Relaxed point defects in Te13Bi2Ca4Al8 (I-4)

Each is one defect in a periodic cell, named by the atoms that it adds and removes. Nearby atoms may have rearranged, and its site needn't be the most stable one. Unless it was free, the lattice is the bulk crystal's, which may come from another functional.

Br in place of one Te atom (Al16Bi4BrCa8Te25, charge +1), relaxed in r2SCAN+rVV10:
54
Lattice="-9.8697 0 0 0 -9.8697 0 0 0 18.8109" pbc="T T T"
Br -9.868 -0.008 0.018
Te -5.813 -7.709 0.086
Te -4.055 -2.169 0.085
Ca -9.085 -7.01 0.288
Ca -0.782 -2.875 0.287
Al -3.938 -6.656 1.793
Al -5.931 -3.214 1.797
Te -2.884 -8.792 2.846
Te -6.975 -1.076 2.856
Te -8.732 -6.942 3.249
Te -1.141 -2.92 3.253
Bi -4.932 -4.933 3.584
Al -1.037 -7.728 4.421
Al -8.83 -2.138 4.42
Al -7.059 -5.998 5.023
Al -2.805 -3.872 5.028
Bi 0 -9.869 5.839
Te -2.059 -6.087 6.15
Te -7.855 -3.805 6.151
Te -6.019 -7.937 6.46
Te -3.85 -1.935 6.464
Al -8.143 -8.887 7.623
Al -1.725 -0.98 7.624
Ca -2.068 -5.715 9.173
Ca -7.785 -4.149 9.171
Te -2.742 -8.999 9.341
Te -7.123 -0.867 9.337
Te -4.927 -4.934 9.378
Te -8.989 -7.116 9.474
Te -0.873 -2.75 9.472
Ca -5.705 -7.793 9.635
Ca -4.158 -2.074 9.64
Al -0.964 -8.144 11.187
Al -8.899 -1.72 11.184
Te -1.912 -6.012 12.347
Te -7.948 -3.851 12.34
Te -6.087 -7.766 12.65
Te -3.775 -2.107 12.653
Bi -9.867 -9.867 12.981
Al -3.862 -7.041 13.777
Al -6.003 -2.826 13.779
Al -7.708 -8.831 14.38
Al -2.156 -1.036 14.379
Bi -4.938 -4.936 15.234
Te -2.981 -8.746 15.549
Te -6.907 -1.131 15.548
Te -8.792 -7.005 15.963
Te -1.077 -2.867 15.962
Al -6.655 -5.95 17.017
Al -3.215 -3.923 17.012
Ca -2.854 -9.085 18.518
Ca -7.012 -0.796 18.521
Te -2.179 -5.809 18.72
Te -7.691 -4.068 18.726

Br in place of one Te atom (Al16Bi4BrCa8Te25, charge -1), loosely relaxed in r2SCAN+rVV10:
54
Lattice="-9.8697 0 0 0 -9.8697 0 0 0 18.8109" pbc="T T T"
Te -0.021 -9.832 0.021
Ca -0.86 -2.82 0.083
Ca -9.109 -6.949 0.296
Al -3.947 -6.639 1.696
Al -5.92 -3.226 1.741
Te -2.922 -8.753 2.821
Te -6.834 -1.123 2.972
Te -1.027 -2.981 3.175
Te -8.604 -7.038 3.278
Bi -4.9 -4.938 3.533
Al -0.979 -7.784 4.367
Al -8.774 -2.16 4.435
Al -2.714 -3.908 4.934
Al -6.971 -6.035 5.057
Bi -9.75 0 5.871
Te -1.974 -6.107 6.104
Te -7.877 -3.877 6.202
Te -3.76 -2.078 6.544
Te -5.825 -7.81 6.606
Al -7.912 -8.916 7.635
Al -1.655 -0.97 7.631
Ca -1.975 -5.771 9.144
Ca -7.578 -4.26 9.245
Te -2.683 -8.988 9.316
Te -8.799 -7.191 9.44
Te -0.778 -2.798 9.391
Te -6.988 -0.933 9.385
Ca -3.968 -2.261 9.787
Te -4.812 -5.138 9.971
Ca -5.53 -8.118 10.596
Al -0.821 -8.075 11.123
Al -8.894 -1.749 11.15
Te -1.341 -5.833 12.262
Te -7.998 -3.824 12.384
Te -4.433 -1.184 12.647
Bi -0.266 -0.123 12.886
Br -6.952 -7.682 13.036
Al -3.596 -7.233 12.975
Al -6.125 -2.739 13.88
Al -2.487 -0.85 14.373
Al -8.298 -8.878 14.579
Bi -4.939 -5.047 14.916
Te -2.845 -8.406 15.413
Te -7.223 -1.115 15.644
Te -1.374 -2.831 15.718
Te -8.994 -6.777 16.015
Al -6.692 -5.832 16.841
Al -3.42 -3.974 16.87
Ca -2.879 -9.053 18.371
Te -2.23 -5.743 18.629
Ca -7.022 -0.709 18.644
Te -7.713 -4.045 18.695
Te -5.802 -7.619 18.762
Te -4.122 -2.17 18.8

Br in place of one Te atom (Al16Bi4BrCa8Te25, atomic moments summing to 0.3 μB), relaxed in r2SCAN+rVV10:
54
Lattice="-9.8697 0 0 0 -9.8697 0 0 0 18.8109" pbc="T T T"
Te -5.865 -7.768 0.082
Te -3.962 -2.12 0.09
Ca -9.064 -7.062 0.248
Ca -0.755 -2.844 0.243
Al -3.924 -6.68 1.727
Al -5.914 -3.196 1.73
Te -2.886 -8.793 2.891
Te -6.957 -1.086 2.899
Te -8.742 -6.884 3.242
Te -1.117 -2.976 3.242
Bi -4.922 -4.935 3.519
Al -1.033 -7.701 4.407
Al -8.821 -2.169 4.406
Al -7.025 -5.985 4.991
Al -2.821 -3.889 4.997
Bi -9.863 -0.001 5.807
Te -2.072 -6.086 6.161
Te -7.861 -3.826 6.163
Te -6.014 -7.928 6.459
Te -3.841 -1.947 6.46
Al -8.142 -8.896 7.602
Al -1.718 -0.969 7.606
Ca -2.06 -5.711 9.176
Ca -7.781 -4.144 9.176
Te -2.743 -8.996 9.339
Te -7.121 -0.865 9.34
Te -4.921 -4.931 9.381
Te -8.988 -7.114 9.456
Te -0.87 -2.744 9.467
Ca -5.708 -7.792 9.631
Ca -4.151 -2.069 9.635
Al -0.958 -8.146 11.189
Al -8.9 -1.718 11.198
Te -1.91 -6.017 12.348
Te -7.936 -3.853 12.337
Te -6.072 -7.775 12.643
Te -3.793 -2.084 12.646
Bi -9.867 -9.862 12.992
Al -3.861 -7.035 13.804
Al -5.996 -2.833 13.81
Al -7.695 -8.82 14.392
Al -2.16 -1.051 14.393
Bi -4.925 -4.936 15.281
Te -3.018 -8.772 15.562
Te -6.939 -1.141 15.559
Te -8.79 -6.961 15.914
Te -1.061 -2.914 15.909
Al -6.663 -5.956 17.049
Al -3.176 -3.934 17.053
Ca -2.848 -9.052 18.574
Ca -6.951 -0.837 18.572
Te -2.082 -5.798 18.739
Te -7.741 -4.092 18.737
Br -9.842 -0.016 18.791

Br in place of one Te atom (Al16Bi4BrCa8Te25, charge +1), relaxed in HSE06:
54
Lattice="-9.8697 0 0 0 -9.8697 0 0 0 18.8109" pbc="T T T"
Te -4.078 -2.213 0.049
Te -5.805 -7.688 0.093
Ca -9.102 -7.004 0.249
Ca -0.772 -2.844 0.238
Al -3.942 -6.631 1.788
Al -5.915 -3.244 1.778
Te -2.946 -8.753 2.896
Te -6.902 -1.117 2.887
Te -1.159 -2.835 3.246
Te -8.671 -7.039 3.26
Bi -4.933 -4.936 3.588
Al -1.019 -7.742 4.383
Al -8.819 -2.126 4.384
Al -7.071 -5.991 5.016
Al -2.772 -3.89 4.978
Bi -9.847 -9.862 5.84
Te -2.002 -6.079 6.11
Te -7.896 -3.808 6.123
Te -3.807 -1.998 6.489
Te -6.039 -7.842 6.591
Al -8.161 -8.855 7.646
Al -1.702 -0.99 7.604
Ca -2.089 -5.715 9.105
Ca -7.797 -4.141 9.127
Te -2.757 -8.993 9.305
Te -7.127 -0.822 9.372
Te -9.003 -7.116 9.54
Te -4.95 -4.944 9.498
Te -0.867 -2.743 9.479
Ca -4.161 -2.074 9.613
Ca -5.746 -7.782 9.797
Al -1.015 -8.172 11.16
Al -8.904 -1.72 11.167
Te -2.019 -6.065 12.299
Te -7.942 -3.823 12.325
Te -3.755 -2.067 12.624
Br -5.978 -7.948 12.836
Bi -0.022 -0.006 12.951
Al -5.981 -2.786 13.719
Al -3.832 -6.989 13.901
Al -2.146 -1.07 14.402
Al -7.834 -8.867 14.465
Bi -4.987 -4.895 15.238
Te -3.063 -8.799 15.535
Te -6.809 -1.089 15.507
Te -8.722 -6.841 15.808
Te -1.11 -2.98 15.868
Al -3.213 -3.959 17.008
Al -6.621 -5.944 17.06
Te -9.859 -9.855 18.578
Ca -2.86 -9.089 18.576
Ca -7.004 -0.796 18.557
Te -2.201 -5.797 18.705
Te -7.668 -4.083 18.705

Br in place of one Te atom (Al16Bi4BrCa8Te25, atomic moments summing to 0.4 μB), relaxed in HSE06:
54
Lattice="-9.8697 0 0 0 -9.8697 0 0 0 18.8109" pbc="T T T"
Te -4.121 -2.177 0.028
Ca -0.83 -2.804 0.138
Ca -9.126 -6.941 0.306
Al -3.937 -6.617 1.709
Al -5.935 -3.246 1.752
Te -2.898 -8.729 2.801
Te -6.872 -1.143 2.944
Te -1.061 -2.957 3.203
Te -8.563 -7.136 3.295
Bi -4.914 -4.946 3.546
Al -0.971 -7.785 4.354
Al -8.791 -2.162 4.428
Al -2.732 -3.927 4.933
Al -6.993 -6.033 5.058
Bi -9.785 -0.01 5.861
Te -1.976 -6.119 6.076
Te -7.892 -3.875 6.176
Te -3.752 -2.105 6.557
Te -5.888 -7.771 6.695
Al -7.99 -8.915 7.628
Al -1.653 -1.005 7.63
Ca -2.018 -5.79 9.099
Ca -7.604 -4.27 9.199
Te -2.714 -9.016 9.326
Te -0.789 -2.811 9.41
Te -7.037 -0.924 9.369
Te -8.879 -7.202 9.459
Ca -4 -2.266 9.722
Te -4.826 -5.127 10.02
Ca -5.658 -8.024 10.294
Al -0.885 -8.131 11.123
Al -8.901 -1.752 11.143
Te -1.459 -5.882 12.257
Te -7.996 -3.829 12.356
Te -4.291 -1.305 12.597
Bi -0.19 -0.102 12.896
Br -6.732 -7.733 12.974
Al -3.636 -6.904 13.395
Al -6.118 -2.703 13.811
Al -2.394 -0.891 14.34
Al -8.158 -8.875 14.516
Bi -4.974 -4.931 15.032
Te -2.922 -8.481 15.418
Te -7.115 -1.093 15.611
Te -1.327 -2.826 15.764
Te -8.915 -6.819 15.957
Al -6.681 -5.889 16.901
Al -3.362 -3.925 16.932
Ca -2.885 -9.046 18.409
Te -2.237 -5.734 18.63
Ca -7.029 -0.722 18.623
Te -0.02 -9.814 18.72
Te -7.683 -4.057 18.671
Te -5.798 -7.621 18.796

Br in place of one Te atom (Al16Bi4BrCa8Te25, charge -1), relaxed in HSE06:
54
Lattice="-9.8697 0 0 0 -9.8697 0 0 0 18.8109" pbc="T T T"
Te -0.021 -9.832 0.008
Te -4.133 -2.188 0.001
Ca -0.854 -2.822 0.104
Ca -9.12 -6.945 0.315
Al -3.939 -6.62 1.693
Al -5.933 -3.237 1.742
Te -2.889 -8.723 2.793
Te -6.857 -1.141 2.956
Te -1.052 -2.958 3.197
Te -8.587 -7.072 3.293
Bi -4.901 -4.936 3.531
Al -0.966 -7.787 4.367
Al -8.788 -2.154 4.434
Al -2.722 -3.919 4.939
Al -6.972 -6.027 5.051
Bi -9.748 -9.865 5.88
Te -1.976 -6.115 6.085
Te -7.877 -3.87 6.178
Te -5.842 -7.774 6.622
Te -3.733 -2.104 6.575
Al -7.918 -8.894 7.631
Al -1.64 -0.977 7.641
Ca -1.969 -5.776 9.128
Ca -7.581 -4.263 9.226
Te -2.684 -9.011 9.336
Te -8.82 -7.203 9.441
Te -0.761 -2.788 9.404
Te -7.003 -0.903 9.391
Ca -3.969 -2.279 9.784
Te -4.807 -5.152 9.936
Ca -5.539 -8.1 10.602
Al -0.826 -8.091 11.12
Al -8.883 -1.737 11.16
Te -1.35 -5.847 12.243
Te -7.988 -3.821 12.365
Te -4.407 -1.191 12.621
Bi -0.273 -0.125 12.886
Br -6.976 -7.656 13.03
Al -3.608 -7.24 12.974
Al -6.123 -2.731 13.876
Al -2.483 -0.842 14.375
Al -8.287 -8.899 14.56
Bi -4.955 -5.043 14.938
Te -2.829 -8.399 15.409
Te -7.222 -1.12 15.647
Te -1.394 -2.806 15.755
Te -8.962 -6.82 16.021
Al -6.685 -5.851 16.86
Al -3.432 -3.964 16.88
Ca -2.875 -9.049 18.358
Te -2.244 -5.731 18.62
Ca -7.022 -0.71 18.63
Te -7.696 -4.051 18.683
Te -5.794 -7.611 18.781
